Relaxed structures from a DFT study of Ca on Ga's site at the coherent twin boundary on (111) in GaP (F-43m); a rotation twin

They can include metastable forms, forms that only their symmetry keeps from distorting, and reference structures, such as a clean host or a free molecule. Many lattices were held, and may come from another functional. Learned potentials proposed many of the starting structures, and made any amorphous part.

A periodic cell with the fault and a point defect at one site (1 Ca, 143 Ga and 144 P atoms, charge -1), relaxed in r2SCAN:
288
Lattice="11.5961 -6.695 0 0 13.3901 0 0 0 37.8991" pbc="T T T"
P 5.797 -3.346 2.346
P 9.666 -3.348 2.346
P 3.866 0 2.349
P 7.731 -0.001 2.349
P 1.934 3.346 2.349
P 5.798 3.347 2.35
P 9.662 3.347 2.346
P 0.001 6.692 2.346
P 3.866 6.695 2.349
P 7.73 6.692 2.346
P 1.934 10.044 2.346
P 0 -0.001 2.35
Ga 7.732 -4.464 3.129
Ga 1.934 -1.116 3.141
Ga 5.798 -1.115 3.141
Ga 9.665 -1.117 3.139
Ga 0.001 2.231 3.141
Ga 3.866 2.231 3.143
Ga 7.731 2.231 3.141
Ga 1.934 5.578 3.141
Ga 5.798 5.578 3.141
Ga 9.663 5.578 3.139
Ga 0.001 8.926 3.128
Ga 3.866 8.927 3.139
P 7.731 -4.464 5.484
P 1.933 -1.116 5.502
P 5.798 -1.116 5.502
P 9.665 -1.118 5.499
P 0.001 2.23 5.502
P 3.866 2.231 5.503
P 7.73 2.23 5.502
P 1.934 5.578 5.502
P 5.798 5.578 5.502
P 9.662 5.578 5.499
P 0 8.926 5.484
P 3.866 8.927 5.499
Ga 3.865 -2.232 6.294
Ga 7.732 -2.238 6.284
Ga 1.934 1.116 6.299
Ga 5.798 1.115 6.299
Ga 9.669 1.117 6.284
Ga 0 4.462 6.294
Ga 3.866 4.462 6.299
Ga 7.731 4.462 6.294
Ga 1.929 7.813 6.284
Ga 5.803 7.813 6.284
Ga 9.659 7.812 6.284
Ga 0 11.152 6.284
P 7.735 -2.244 8.639
P 9.676 1.117 8.639
P 11.592 4.451 8.639
P 1.925 7.819 8.64
P 5.806 7.819 8.639
P 9.652 7.811 8.639
P 3.865 -2.232 8.653
P 1.929 1.112 8.657
P 5.804 1.111 8.657
P 0.001 4.462 8.653
P 3.866 4.468 8.657
P 7.73 4.462 8.653
Ga 7.753 -0.014 9.42
Ga 3.866 6.718 9.421
Ga 11.576 6.682 9.42
Ga 9.667 -3.352 9.453
Ga 5.8 -3.344 9.454
Ga 3.866 -0.003 9.459
Ga 1.932 3.347 9.459
Ga 5.8 3.347 9.46
Ga 9.66 3.343 9.453
Ga 0.005 6.693 9.454
Ga 7.726 6.693 9.453
Ga 1.931 10.046 9.453
P 9.669 -3.356 11.827
P 5.801 -3.34 11.827
P 3.865 0.005 11.829
P 7.767 -0.022 11.775
P 1.937 3.343 11.828
P 5.792 3.343 11.829
P 9.657 3.339 11.827
P 0.009 6.692 11.827
P 3.865 6.735 11.775
P 7.72 6.693 11.827
P 11.56 6.673 11.775
P 1.928 10.05 11.827
Ga 3.864 -2.225 12.626
Ga 7.74 -2.234 12.622
Ga 1.883 1.086 12.585
Ga 5.847 1.085 12.584
Ga 9.669 1.107 12.622
Ga 0.007 4.457 12.626
Ga 3.864 4.518 12.585
Ga 7.722 4.458 12.626
Ga 11.585 4.461 12.621
Ga 1.936 7.819 12.622
Ga 5.793 7.819 12.622
Ga 9.656 7.801 12.621
P 1.711 0.988 14.889
P 6.022 0.985 14.887
P 3.864 4.719 14.889
P 7.767 -2.267 14.988
P 3.864 -2.219 14.991
P 9.711 1.1 14.988
P 11.558 4.429 14.988
P 0.01 4.456 14.991
P 7.718 4.456 14.991
P 9.615 7.795 14.988
P 1.921 7.859 14.988
P 5.808 7.86 14.988
Ga 7.731 -4.465 15.779
Ga 11.543 -4.489 15.759
Ga 5.844 -1.151 15.759
Ga 9.676 -1.124 15.773
Ca 3.868 2.23 15.821
Ga 7.783 2.206 15.759
Ga 1.926 5.636 15.759
Ga 5.801 5.636 15.758
Ga 9.648 5.571 15.772
Ga 0 8.927 15.779
Ga 3.864 8.942 15.773
Ga 1.884 12.241 15.759
P 1.936 -1.113 18.145
P 5.793 -1.113 18.145
P 9.665 -1.117 18.148
P 0.004 2.234 18.145
P 7.726 2.233 18.144
P 1.933 5.575 18.145
P 5.797 5.574 18.145
P 9.661 5.578 18.147
P 3.865 8.93 18.148
P 7.73 -4.463 18.155
P -0.001 8.927 18.155
P 3.864 2.232 18.481
Ga 9.668 -3.351 18.934
Ga 5.797 -3.341 18.935
Ga 0.001 0.002 18.928
Ga 7.728 0.001 18.929
Ga 9.657 3.344 18.934
Ga 0.005 6.692 18.935
Ga 3.865 6.693 18.929
Ga 7.724 6.692 18.934
Ga 1.932 10.049 18.935
Ga 3.865 -0.021 19.01
Ga 1.914 3.359 19.01
Ga 5.815 3.358 19.01
P 9.661 -3.342 21.312
P 0.001 0.002 21.306
P 7.728 0.002 21.306
P 11.591 0.001 21.312
P 9.665 3.352 21.312
P 3.865 6.694 21.306
P 7.735 6.695 21.312
P 1.935 10.04 21.312
P 5.795 10.04 21.312
P 3.865 -0.04 21.371
P 1.897 3.369 21.371
P 5.832 3.368 21.371
Ga 9.665 -5.575 22.091
Ga 7.726 -2.231 22.092
Ga 11.573 -2.218 22.136
Ga 1.932 1.116 22.101
Ga 5.797 1.116 22.101
Ga 9.66 1.12 22.092
Ga 3.865 4.465 22.101
Ga 7.753 4.477 22.135
Ga 1.931 7.808 22.092
Ga 5.799 7.808 22.092
Ga 3.865 11.133 22.136
Ga 0.003 11.159 22.092
P 9.665 -5.577 24.466
P 7.729 -2.23 24.467
P 11.583 -2.223 24.498
P 1.93 1.115 24.475
P 5.8 1.115 24.475
P 9.661 1.118 24.467
P 3.865 4.467 24.475
P 7.744 4.472 24.498
P 1.932 7.81 24.467
P 5.797 7.81 24.467
P 3.865 11.144 24.498
P 0.001 11.16 24.467
Ga 7.73 -4.463 25.25
Ga -0.001 8.928 25.25
Ga 11.594 -4.462 25.258
Ga 5.798 -1.116 25.258
Ga 9.652 -1.109 25.267
Ga 3.864 2.233 25.252
Ga 7.732 2.233 25.258
Ga 1.931 5.582 25.258
Ga 5.799 5.582 25.258
Ga 9.674 5.586 25.266
Ga 3.864 8.915 25.267
Ga 1.931 12.273 25.258
P 7.73 -4.463 27.62
P 11.595 -4.463 27.626
P 1.931 -1.116 27.626
P 5.799 -1.115 27.627
P 9.658 -1.112 27.632
P 3.865 2.232 27.622
P 7.731 2.232 27.627
P 1.933 5.581 27.627
P 5.798 5.581 27.626
P 9.669 5.583 27.632
P -0.001 8.927 27.62
P 3.865 8.921 27.632
Ga 5.798 -3.348 28.414
Ga 9.662 -3.347 28.414
Ga 0.003 0.002 28.422
Ga 3.865 0 28.413
Ga 7.727 0.002 28.422
Ga 1.932 3.348 28.412
Ga 5.798 3.348 28.414
Ga 9.664 3.348 28.414
Ga -0.001 6.696 28.414
Ga 3.865 6.692 28.422
Ga 7.731 6.696 28.413
Ga 1.931 10.041 28.414
P 5.799 -3.347 30.794
P 9.663 -3.347 30.794
P 0.001 0.001 30.799
P 3.866 0.001 30.793
P 7.73 0.001 30.799
P 1.933 3.348 30.793
P 5.798 3.348 30.793
P 9.664 3.348 30.794
P 0.001 6.696 30.794
P 3.866 6.695 30.799
P 7.731 6.696 30.794
P 1.932 10.043 30.794
Ga 7.731 -4.463 31.582
Ga 1.934 -1.115 31.582
Ga 5.797 -1.115 31.583
Ga 9.664 -1.116 31.582
Ga 0.001 2.233 31.582
Ga 3.866 2.232 31.581
Ga 7.731 2.233 31.583
Ga 1.933 5.579 31.582
Ga 5.799 5.579 31.582
Ga 9.663 5.58 31.581
Ga 0 8.927 31.583
Ga 3.866 8.928 31.582
P 7.731 -4.463 33.946
P 1.933 -1.116 33.946
P 5.799 -1.116 33.946
P 9.665 -1.116 33.946
P 0 2.232 33.946
P 3.866 2.232 33.946
P 7.732 2.232 33.946
P 1.933 5.579 33.946
P 5.799 5.579 33.946
P 9.664 5.579 33.945
P 0.001 8.927 33.947
P 3.866 8.927 33.946
Ga 9.664 -5.579 34.733
Ga 3.866 -2.231 34.733
Ga 7.732 -2.231 34.733
Ga 1.934 1.116 34.733
Ga 5.799 1.116 34.733
Ga 9.664 1.116 34.733
Ga 0.001 4.463 34.733
Ga 3.866 4.463 34.733
Ga 7.731 4.463 34.733
Ga 1.934 7.811 34.733
Ga 5.798 7.811 34.733
Ga 0 11.159 34.733
P 9.664 -5.58 37.096
P 3.866 -2.231 37.095
P 7.732 -2.232 37.096
P 1.933 1.115 37.097
P 5.799 1.115 37.097
P 9.664 1.115 37.096
P 0.002 4.462 37.095
P 3.866 4.463 37.096
P 7.73 4.462 37.095
P 1.934 7.811 37.096
P 5.798 7.811 37.096
P 0 11.158 37.096
Ga 5.798 -3.347 37.885
Ga 9.666 -3.348 37.884
Ga 0.001 0 37.887
Ga 3.866 0 37.886
Ga 7.732 0 37.886
Ga 1.934 3.347 37.886
Ga 5.798 3.347 37.887
Ga 9.663 3.347 37.884
Ga 0.002 6.693 37.884
Ga 3.866 6.695 37.886
Ga 7.731 6.694 37.884
Ga 1.934 10.043 37.884

A periodic cell with the fault and a point defect at one site (1 Ca, 143 Ga and 144 P atoms, charge -1), relaxed in r2SCAN:
288
Lattice="11.5961 -6.695 0 0 13.3901 0 0 0 37.8991" pbc="T T T"
P 3.866 -0.255 2.248
P 1.71 3.477 2.246
P 6.02 3.476 2.249
P 9.615 -3.333 2.349
P 11.558 0.034 2.349
P 9.71 3.364 2.349
P 7.768 6.729 2.349
P 1.921 9.994 2.349
P 5.807 9.993 2.349
P 0.012 0.007 2.354
P 7.719 0.006 2.355
P 3.864 6.682 2.355
Ga 7.73 -4.463 3.141
Ga 11.545 -4.437 3.121
Ga 5.802 -1.174 3.121
Ga 9.65 -1.109 3.134
Ga 7.783 2.257 3.121
Ga 1.884 5.613 3.121
Ga 5.845 5.612 3.121
Ga 9.677 5.588 3.135
Ga -0.001 8.927 3.141
Ga 3.864 8.912 3.134
Ga 1.93 12.218 3.12
Ca 3.864 2.233 3.183
P 1.933 -1.111 5.506
P 5.797 -1.112 5.507
P 9.66 -1.115 5.51
P 0.003 2.23 5.506
P 7.725 2.231 5.507
P 11.594 2.232 5.516
P 1.935 5.577 5.507
P 5.793 5.576 5.507
P 9.664 5.581 5.51
P 3.863 8.924 5.51
P 7.729 8.926 5.516
P 3.865 2.231 5.842
Ga 9.668 -5.575 6.296
Ga 3.864 -2.229 6.292
Ga 7.725 -2.229 6.296
Ga 9.657 1.119 6.296
Ga 0.001 4.462 6.292
Ga 7.728 4.463 6.292
Ga 1.931 7.805 6.296
Ga 5.796 7.805 6.296
Ga 0.004 11.162 6.296
Ga 1.914 1.106 6.369
Ga 5.815 1.105 6.369
Ga 3.864 4.484 6.369
P 3.865 -2.231 8.669
P 7.735 -2.231 8.673
P 1.896 1.095 8.729
P 5.833 1.096 8.729
P 9.665 1.112 8.672
P 0.001 4.462 8.669
P 3.865 4.504 8.729
P 7.729 4.463 8.669
P 11.59 4.464 8.672
P 1.935 7.815 8.673
P 5.794 7.815 8.672
P 9.66 7.806 8.672
Ga 9.665 -3.352 9.458
Ga 5.801 -3.344 9.459
Ga 3.865 0 9.466
Ga 7.753 -0.013 9.501
Ga 1.933 3.347 9.465
Ga 5.797 3.347 9.466
Ga 9.661 3.343 9.459
Ga 0.004 6.696 9.459
Ga 3.865 6.721 9.501
Ga 7.725 6.696 9.459
Ga 11.573 6.682 9.501
Ga 1.929 10.046 9.458
P 9.664 -3.351 11.846
P 5.8 -3.346 11.846
P 9.661 3.345 11.846
P 0.002 6.695 11.846
P 7.727 6.695 11.846
P 1.93 10.045 11.846
P 3.865 -0.002 11.851
P 7.742 -0.007 11.875
P 1.93 3.348 11.851
P 5.799 3.348 11.852
P 3.864 6.709 11.875
P 11.583 6.688 11.875
Ga 3.865 -2.233 12.634
Ga 7.734 -2.239 12.642
Ga 11.595 -2.232 12.634
Ga 1.93 1.114 12.634
Ga 5.799 1.114 12.634
Ga 9.671 1.116 12.643
Ga 3.864 4.465 12.634
Ga 7.73 4.463 12.635
Ga 11.592 4.456 12.643
Ga 1.927 7.818 12.643
Ga 5.802 7.817 12.643
Ga 9.654 7.811 12.642
P 7.731 -2.236 15.009
P 11.595 -2.232 15.002
P 1.932 1.115 15.003
P 5.798 1.115 15.003
P 9.667 1.117 15.009
P 3.865 4.463 15.003
P 7.731 4.463 15.003
P 1.929 7.813 15.009
P 5.801 7.813 15.009
P 9.659 7.812 15.009
P -0.001 11.154 15.009
P 3.865 11.157 15.002
Ga 7.731 -4.464 15.799
Ga 1.933 -1.117 15.786
Ga 5.797 -1.116 15.787
Ga 9.663 -1.117 15.789
Ga -0.001 2.232 15.787
Ga 3.865 2.231 15.787
Ga 7.731 2.231 15.787
Ga 1.932 5.578 15.787
Ga 5.798 5.579 15.787
Ga 9.663 5.578 15.789
Ga 0 8.927 15.799
Ga 3.865 8.926 15.789
P 5.797 -1.117 18.155
P 9.663 -1.118 18.156
P -0.001 2.23 18.155
P 3.865 2.23 18.154
P 7.73 2.23 18.155
P 1.932 5.577 18.155
P 5.797 5.578 18.155
P 9.662 5.577 18.157
P -0.001 8.926 18.164
P 3.865 8.925 18.156
P 7.73 8.925 18.163
P 1.932 12.273 18.154
Ga 9.664 -3.349 18.943
Ga 3.864 -0.002 18.94
Ga 7.73 -0.002 18.941
Ga 1.932 3.345 18.94
Ga 5.797 3.346 18.941
Ga 9.661 3.346 18.944
Ga 0 6.693 18.943
Ga 3.864 6.693 18.941
Ga 7.729 6.692 18.944
Ga 1.933 10.042 18.943
Ga 5.797 10.042 18.943
Ga -0.001 13.389 18.941
P 5.797 -3.348 21.308
P 9.664 -3.349 21.308
P 3.865 -0.001 21.306
P 7.73 -0.001 21.307
P 1.933 3.346 21.306
P 5.797 3.346 21.307
P 9.662 3.346 21.309
P 0 6.693 21.308
P 3.865 6.694 21.307
P 7.73 6.693 21.308
P 1.933 10.042 21.308
P 0 13.389 21.307
Ga 3.865 -2.232 22.094
Ga 7.731 -2.233 22.095
Ga 1.932 1.115 22.094
Ga 5.798 1.114 22.094
Ga 9.663 1.114 22.095
Ga 0 4.462 22.095
Ga 3.865 4.462 22.094
Ga 7.73 4.462 22.095
Ga 1.933 7.81 22.095
Ga 5.797 7.81 22.095
Ga 9.663 7.809 22.095
Ga -0.001 11.157 22.095
P 9.664 -5.581 24.458
P 3.866 -2.233 24.457
P 7.731 -2.232 24.458
P 1.933 1.115 24.458
P 5.798 1.115 24.458
P 9.663 1.115 24.458
P 0 4.463 24.457
P 3.866 4.462 24.458
P 7.731 4.462 24.457
P 1.933 7.81 24.458
P 5.798 7.81 24.458
P 0 11.158 24.458
Ga 7.731 -4.464 25.246
Ga 1.934 -1.117 25.246
Ga 5.798 -1.117 25.246
Ga 9.664 -1.117 25.247
Ga 0 2.232 25.246
Ga 3.865 2.231 25.247
Ga 7.731 2.231 25.247
Ga 1.932 5.578 25.246
Ga 5.799 5.578 25.247
Ga 9.663 5.578 25.247
Ga 0 8.926 25.246
Ga 3.865 8.926 25.247
P 7.731 -4.463 27.607
P 1.935 -1.117 27.606
P 5.797 -1.116 27.607
P 9.664 -1.116 27.608
P 0.001 2.233 27.606
P 3.866 2.232 27.608
P 7.731 2.233 27.607
P 1.932 5.578 27.607
P 5.8 5.578 27.607
P 9.664 5.579 27.608
P 0.001 8.927 27.607
P 3.866 8.927 27.608
Ga 5.8 -3.348 28.405
Ga 9.663 -3.348 28.404
Ga 0.003 0.001 28.397
Ga 3.866 0 28.405
Ga 7.729 0.001 28.398
Ga 1.934 3.347 28.405
Ga 5.798 3.347 28.406
Ga 9.665 3.347 28.405
Ga 0.001 6.696 28.405
Ga 3.866 6.693 28.398
Ga 7.731 6.696 28.405
Ga 1.932 10.042 28.404
P 5.799 -3.348 30.777
P 9.664 -3.347 30.776
P 0.006 0.003 30.766
P 3.866 0.001 30.777
P 7.727 0.004 30.766
P 1.934 3.348 30.777
P 5.799 3.348 30.778
P 9.665 3.348 30.777
P 0.001 6.696 30.777
P 3.867 6.689 30.766
P 7.733 6.696 30.777
P 1.934 10.042 30.777
Ga 7.732 -4.463 31.574
Ga 1.933 -1.115 31.57
Ga 5.8 -1.114 31.57
Ga 9.656 -1.11 31.559
Ga 0.001 2.231 31.569
Ga 3.866 2.232 31.577
Ga 7.732 2.231 31.57
Ga 1.935 5.58 31.569
Ga 5.799 5.58 31.57
Ga 9.673 5.585 31.56
Ga 0.001 8.927 31.574
Ga 3.866 8.917 31.56
P 7.732 -4.462 33.935
P 1.937 -1.116 33.926
P 5.797 -1.116 33.926
P 9.646 -1.104 33.912
P 0.003 2.235 33.926
P 3.867 2.233 33.936
P 7.731 2.236 33.927
P 1.932 5.578 33.926
P 5.801 5.578 33.927
P 9.684 5.591 33.913
P 0.001 8.927 33.935
P 3.866 8.906 33.912
Ga 9.669 -5.573 34.726
Ga 7.726 -2.229 34.726
Ga 11.575 -2.217 34.69
Ga 1.933 1.116 34.731
Ga 5.8 1.116 34.732
Ga 9.659 1.121 34.727
Ga 3.866 4.466 34.731
Ga 7.755 4.478 34.692
Ga 1.932 7.806 34.726
Ga 5.801 7.806 34.727
Ga 3.867 11.133 34.691
Ga 0.008 11.161 34.726
P 11.562 -2.211 37.034
P 7.766 4.484 37.035
P 3.866 11.119 37.035
P 9.671 -5.573 37.089
P 7.723 -2.229 37.089
P 1.939 1.12 37.088
P 5.795 1.119 37.089
P 9.657 1.123 37.089
P 3.867 4.459 37.089
P 1.931 7.803 37.089
P 5.8 7.803 37.089
P 0.009 11.162 37.089
Ga 3.867 -0.055 37.842
Ga 1.885 3.377 37.841
Ga 5.847 3.376 37.843
Ga 9.659 -3.339 37.88
Ga 0.01 0.006 37.887
Ga 7.723 0.005 37.888
Ga 11.587 0.001 37.88
Ga 9.67 3.356 37.88
Ga 3.865 6.687 37.887
Ga 7.741 6.697 37.88
Ga 1.937 10.035 37.88
Ga 5.794 10.035 37.88

A periodic cell with the fault and a point defect at one site (1 Ca, 143 Ga and 144 P atoms, charge -1), relaxed in r2SCAN:
288
Lattice="11.5961 -6.695 0 0 13.3901 0 0 0 37.8991" pbc="T T T"
Ca 0 0.001 0.031
P 5.797 -3.347 2.354
P 9.668 -3.35 2.351
P 3.862 -0.002 2.351
P 7.731 0.001 2.36
P 1.929 3.345 2.351
P 5.799 3.349 2.354
P 9.664 3.353 2.351
P -0.001 6.694 2.354
P 3.865 6.695 2.36
P 7.735 6.693 2.351
P 1.932 10.047 2.351
P 0.001 -0.001 2.69
Ga 7.734 -4.465 3.135
Ga 5.794 -1.113 3.14
Ga 9.663 -1.122 3.14
Ga 3.863 2.23 3.135
Ga 7.736 2.235 3.14
Ga 1.932 5.573 3.14
Ga 5.803 5.583 3.14
Ga 0 8.93 3.135
Ga 3.86 8.93 3.14
Ga 1.952 -1.126 3.216
Ga 0 2.253 3.216
Ga 9.645 5.569 3.216
P 7.732 -4.465 5.512
P 5.801 -1.12 5.518
P 9.666 -1.111 5.518
P 3.864 2.231 5.513
P 7.726 2.232 5.518
P 1.93 5.584 5.518
P 5.795 5.575 5.518
P 0 8.929 5.513
P 3.87 8.927 5.518
P 1.969 -1.136 5.577
P 0.001 2.273 5.577
P 9.628 5.559 5.577
Ga 9.664 -5.579 6.307
Ga 3.889 -2.245 6.34
Ga 7.736 -2.232 6.298
Ga 1.933 1.116 6.307
Ga 5.796 1.112 6.298
Ga 9.661 1.121 6.298
Ga 0 4.491 6.34
Ga 3.86 4.463 6.298
Ga 7.707 4.451 6.34
Ga 1.935 7.816 6.298
Ga 5.801 7.807 6.298
Ga 0 11.159 6.307
P 9.661 -5.577 8.68
P 3.88 -2.239 8.701
P 7.733 -2.232 8.672
P 1.936 1.118 8.68
P 5.797 1.115 8.672
P 9.663 1.119 8.672
P 0 4.48 8.701
P 3.864 4.463 8.672
P 7.717 4.456 8.701
P 1.933 7.814 8.672
P 5.8 7.81 8.672
P 0 11.156 8.68
Ga 5.81 -3.354 9.477
Ga 9.664 -3.344 9.468
Ga 0.001 0.001 9.463
Ga 3.868 -0.001 9.468
Ga 7.731 0 9.461
Ga 5.787 3.342 9.477
Ga 9.661 3.347 9.468
Ga 1.933 3.351 9.468
Ga 0 6.709 9.477
Ga 3.865 6.696 9.461
Ga 7.729 6.694 9.468
Ga 1.935 10.042 9.468
P 9.663 -3.347 11.849
P 0 0 11.846
P 3.866 0.001 11.849
P 7.731 0 11.845
P 1.933 3.348 11.849
P 9.663 3.347 11.85
P 3.865 6.695 11.845
P 7.73 6.696 11.849
P 1.933 10.042 11.849
P 5.802 -3.35 11.856
P 5.793 3.345 11.856
P 0 6.701 11.856
Ga 9.663 -5.579 12.634
Ga 3.866 -2.232 12.633
Ga 7.733 -2.23 12.637
Ga 1.932 1.116 12.634
Ga 5.798 1.114 12.637
Ga 9.661 1.117 12.638
Ga 0 4.464 12.633
Ga 3.863 4.465 12.638
Ga 7.729 4.463 12.633
Ga 1.934 7.812 12.638
Ga 5.798 7.808 12.637
Ga 0 11.159 12.634
P 9.664 -5.579 15
P 3.866 -2.232 14.999
P 7.731 -2.23 15.002
P 1.932 1.116 15
P 5.799 1.115 15.002
P 9.662 1.116 15.003
P 0 4.464 15
P 3.865 4.465 15.003
P 7.73 4.463 15
P 1.934 7.811 15.003
P 5.797 7.81 15.002
P 0 11.159 15
Ga 7.731 -4.463 15.785
Ga 1.933 -1.116 15.785
Ga 5.797 -1.116 15.787
Ga 9.664 -1.116 15.787
Ga 0 2.232 15.785
Ga 3.865 2.232 15.785
Ga 7.73 2.232 15.787
Ga 1.932 5.579 15.787
Ga 5.798 5.579 15.787
Ga 9.663 5.579 15.785
Ga 0 8.927 15.785
Ga 3.865 8.927 15.787
P 7.731 -4.463 18.151
P 1.933 -1.116 18.151
P 5.798 -1.115 18.152
P 9.664 -1.116 18.152
P 0 2.232 18.151
P 3.866 2.232 18.151
P 7.731 2.232 18.152
P 1.933 5.579 18.152
P 5.798 5.579 18.152
P 9.664 5.58 18.151
P 0 8.927 18.151
P 3.866 8.927 18.152
Ga 5.798 -3.347 18.939
Ga 9.664 -3.348 18.939
Ga 0 0 18.939
Ga 3.865 0 18.938
Ga 7.731 0 18.939
Ga 1.933 3.347 18.939
Ga 5.798 3.348 18.939
Ga 9.664 3.348 18.938
Ga 0 6.695 18.939
Ga 3.865 6.695 18.939
Ga 7.731 6.695 18.938
Ga 1.932 10.043 18.938
P 5.798 -3.347 21.302
P 9.664 -3.347 21.302
P 0.001 0.001 21.303
P 3.866 0.001 21.302
P 7.731 0.001 21.302
P 1.933 3.348 21.302
P 5.799 3.348 21.302
P 9.664 3.348 21.302
P 0.001 6.695 21.302
P 3.866 6.696 21.302
P 7.732 6.696 21.302
P 1.933 10.043 21.302
Ga 9.664 -5.579 22.093
Ga 3.865 -2.231 22.092
Ga 7.731 -2.231 22.09
Ga 1.933 1.116 22.093
Ga 5.798 1.117 22.091
Ga 9.664 1.117 22.09
Ga 0 4.463 22.092
Ga 3.866 4.464 22.091
Ga 7.732 4.464 22.092
Ga 1.933 7.811 22.09
Ga 5.799 7.812 22.09
Ga 0.001 11.159 22.093
P 9.664 -5.579 24.455
P 3.865 -2.231 24.454
P 7.73 -2.232 24.451
P 1.934 1.116 24.455
P 5.798 1.118 24.452
P 9.666 1.116 24.451
P 0 4.463 24.454
P 3.867 4.463 24.452
P 7.732 4.464 24.454
P 1.932 7.811 24.451
P 5.799 7.812 24.451
P 0.001 11.159 24.455
Ga 7.731 -4.463 25.246
Ga 1.933 -1.115 25.246
Ga 5.799 -1.114 25.241
Ga 9.661 -1.116 25.241
Ga 0.001 2.232 25.246
Ga 3.866 2.232 25.246
Ga 7.733 2.23 25.241
Ga 1.935 5.579 25.241
Ga 5.798 5.582 25.241
Ga 9.665 5.58 25.246
Ga 0.001 8.927 25.246
Ga 3.864 8.925 25.24
P 7.729 -4.462 27.605
P 1.933 -1.115 27.605
P 5.799 -1.112 27.598
P 9.66 -1.118 27.598
P 0.001 2.231 27.605
P 3.868 2.233 27.606
P 7.735 2.229 27.599
P 1.937 5.577 27.599
P 5.799 5.584 27.599
P 9.665 5.58 27.605
P 0.001 8.924 27.605
P 3.862 8.924 27.598
Ga 5.79 -3.343 28.39
Ga 9.664 -3.347 28.401
Ga 0.001 0 28.408
Ga 3.866 0 28.401
Ga 7.731 0 28.404
Ga 1.933 3.348 28.402
Ga 9.663 3.348 28.401
Ga 5.807 3.352 28.39
Ga 0 6.685 28.39
Ga 3.866 6.695 28.404
Ga 7.731 6.695 28.401
Ga 1.934 10.043 28.401
P 9.661 -3.35 30.77
P 5.778 -3.336 30.755
P 0.001 0 30.78
P 3.865 0.004 30.771
P 7.731 0 30.777
P 1.936 3.345 30.771
P 9.668 3.346 30.771
P 5.818 3.359 30.756
P 0 6.672 30.756
P 3.866 6.695 30.777
P 7.732 6.699 30.771
P 1.929 10.041 30.771
Ga 7.707 -4.449 31.538
Ga 3.89 2.246 31.539
Ga 0.001 8.899 31.539
Ga 1.935 -1.117 31.578
Ga 5.794 -1.111 31.572
Ga 9.662 -1.123 31.572
Ga 0.001 2.233 31.577
Ga 7.738 2.233 31.572
Ga 1.935 5.573 31.572
Ga 5.803 5.585 31.572
Ga 9.663 5.578 31.577
Ga 3.859 8.928 31.572
P 7.697 -4.444 33.88
P 1.928 -1.114 33.934
P 5.792 -1.11 33.933
P 9.662 -1.124 33.933
P 0.001 2.226 33.934
P 7.739 2.235 33.933
P 3.9 2.251 33.881
P 1.934 5.57 33.933
P 5.804 5.585 33.933
P 9.669 5.582 33.934
P 0 8.887 33.881
P 3.857 8.929 33.933
Ga 9.616 -5.551 34.687
Ga 3.859 -2.227 34.731
Ga 7.722 -2.231 34.724
Ga 1.982 1.143 34.688
Ga 5.804 1.123 34.724
Ga 9.667 1.108 34.724
Ga 0 4.454 34.731
Ga 3.875 4.464 34.725
Ga 7.739 4.468 34.731
Ga 1.929 7.802 34.724
Ga 5.793 7.819 34.724
Ga 0 11.102 34.688
P 9.442 -5.452 36.992
P 2.155 1.243 36.992
P 0 10.904 36.993
P 3.854 -2.225 37.097
P 7.694 -2.198 37.092
P 5.846 1.132 37.092
P 9.653 1.067 37.092
P 0 4.449 37.097
P 3.903 4.497 37.093
P 7.743 4.47 37.098
P 1.943 7.762 37.092
P 5.75 7.826 37.092
Ga 5.785 -3.34 37.878
Ga 9.616 -3.315 37.864
Ga 3.918 0.025 37.864
Ga 7.731 0 37.884
Ga 9.66 3.29 37.864
Ga 1.981 3.38 37.864
Ga 5.812 3.356 37.878
Ga 0 6.679 37.878
Ga 3.865 6.695 37.884
Ga 7.679 6.721 37.865
Ga 1.937 9.985 37.864
